Relaxed structures from a DFT study of atomic H adsorbed on β-Si3N4(0001) with 6.0 F and 6.0 NH per nm²

They can include metastable forms and reference structures, such as a clean host or a free molecule. Learned potentials proposed many of the starting structures, and made any amorphous part.

A slab (F9H28N60Si45, net moment 1 μB), relaxed in r2SCAN+rVV10 with the first 60 atoms held:
142
Lattice="13.1581 0 0 -6.5791 11.3953 0 0 0 25" pbc="T T F"
H 10.91 0.98 5
H 6.86 1.36 5
H 1.97 1.46 5
H 4.33 4.78 5
H 0.28 5.16 5
H 8.55 5.26 5
H -2.25 8.57 5
H 6.86 8.96 5
H 1.97 9.06 5
H 4.55 1.87 5.36
H -0.66 2.73 5.36
H 9.27 3 5.36
H -2.03 5.66 5.36
H 5.92 6.52 5.36
H 2.69 6.8 5.36
H 4.55 9.46 5.36
H -0.66 10.32 5.36
H -3.89 10.6 5.36
N 8.77 0 6.2
Si 10.49 0.21 6.2
Si 7.73 1.38 6.2
Si 1.52 2.21 6.2
N -0.2 2.39 6.2
N 4.61 2.43 6.2
N 8.75 2.78 6.2
N 2.19 3.8 6.2
Si 3.91 4.01 6.2
Si 1.15 5.18 6.2
Si 8.1 6.01 6.2
N -1.97 6.22 6.2
N 6.38 6.19 6.2
N 2.17 6.58 6.2
N 8.768 7.6 6.2
Si -2.67 7.81 6.2
Si 7.73 8.98 6.2
Si 1.52 9.8 6.2
N -0.2 9.99 6.2
N 4.61 10.02 6.2
N -4.41 10.38 6.2
N 4.39 0 7.65
N 10.98 1.02 7.65
N 1.97 1.37 7.65
N 6.78 1.41 7.65
Si 5.06 1.59 7.65
Si -1.15 2.42 7.65
Si 9.25 3.59 7.65
N -2.19 3.8 7.65
N 4.41 4.82 7.65
N 0.2 5.2 7.65
N 8.55 5.17 7.65
Si -1.52 5.39 7.65
Si 5.43 6.22 7.65
Si 2.67 7.38 7.65
N 4.39 7.6 7.65
N -2.17 8.62 7.65
N 1.97 8.97 7.65
N 6.78 9 7.65
Si 5.06 9.19 7.65
Si -1.15 10.02 7.65
Si -3.91 11.18 7.65
N 8.77 0.001 9.107
Si 10.486 0.203 9.094
Si 7.738 1.387 9.093
Si 1.511 2.209 9.094
N -0.217 2.385 9.106
N 4.62 2.416 9.105
N 8.755 2.796 9.105
N 2.194 3.797 9.104
Si 3.911 4.001 9.093
Si 1.159 5.181 9.093
Si 8.091 6.009 9.094
N -1.957 6.216 9.105
N 6.362 6.186 9.106
N 2.175 6.591 9.105
N -4.385 7.597 9.104
Si -2.668 7.801 9.094
Si 7.738 8.981 9.094
Si 1.51 9.809 9.094
N -0.218 9.985 9.106
N 4.621 10.014 9.105
N -4.403 10.39 9.106
N 10.949 1.03 10.537
N 1.995 1.398 10.538
N 6.792 1.373 10.538
N 4.371 4.827 10.537
N 0.213 5.168 10.537
N 8.576 5.198 10.538
N -2.209 8.626 10.538
N 1.995 8.995 10.537
N 6.792 8.968 10.537
Si 5.076 1.59 10.572
Si -1.162 2.406 10.571
Si 9.244 3.602 10.571
Si -1.503 5.387 10.571
Si 5.418 6.205 10.572
Si 2.664 7.4 10.572
Si 5.075 9.186 10.572
Si -1.161 10.004 10.573
Si -3.915 11.198 10.573
N 4.386 0 10.675
N -2.193 3.799 10.672
N 4.386 7.597 10.674
N -0.142 2.354 11.946
N 4.61 2.501 11.947
N 8.688 2.745 11.946
N 6.439 6.151 11.947
N -1.967 6.298 11.945
N 2.107 6.542 11.946
N -0.14 9.95 11.947
N 4.612 10.098 11.946
N -4.473 10.34 11.946
Si 10.464 0.231 11.982
Si 7.727 1.352 11.982
Si 1.545 2.218 11.982
Si 3.884 4.029 11.982
Si 1.147 5.149 11.982
Si 8.126 6.016 11.983
Si -2.693 7.826 11.982
Si 7.726 8.947 11.982
Si 1.547 9.815 11.982
N 8.772 0.001 12.134
N 2.192 3.798 12.134
N -4.386 7.597 12.134
H 4.625 1.97 12.81
H -0.608 2.589 12.813
H 9.125 3.031 12.813
H -1.938 5.776 12.812
H 5.973 6.387 12.814
H 2.545 6.828 12.813
H 4.639 9.575 12.813
H -0.607 10.199 12.811
H -4.024 10.621 12.811
F 10.924 1.073 13.256
F 6.773 1.333 13.259
F 2.039 1.401 13.259
F 4.343 4.873 13.255
F 0.187 5.127 13.255
F 8.625 5.197 13.256
F -2.232 8.662 13.259
F 6.766 8.922 13.255
F 2.048 8.996 13.255
H -2.191 11.393 13.903
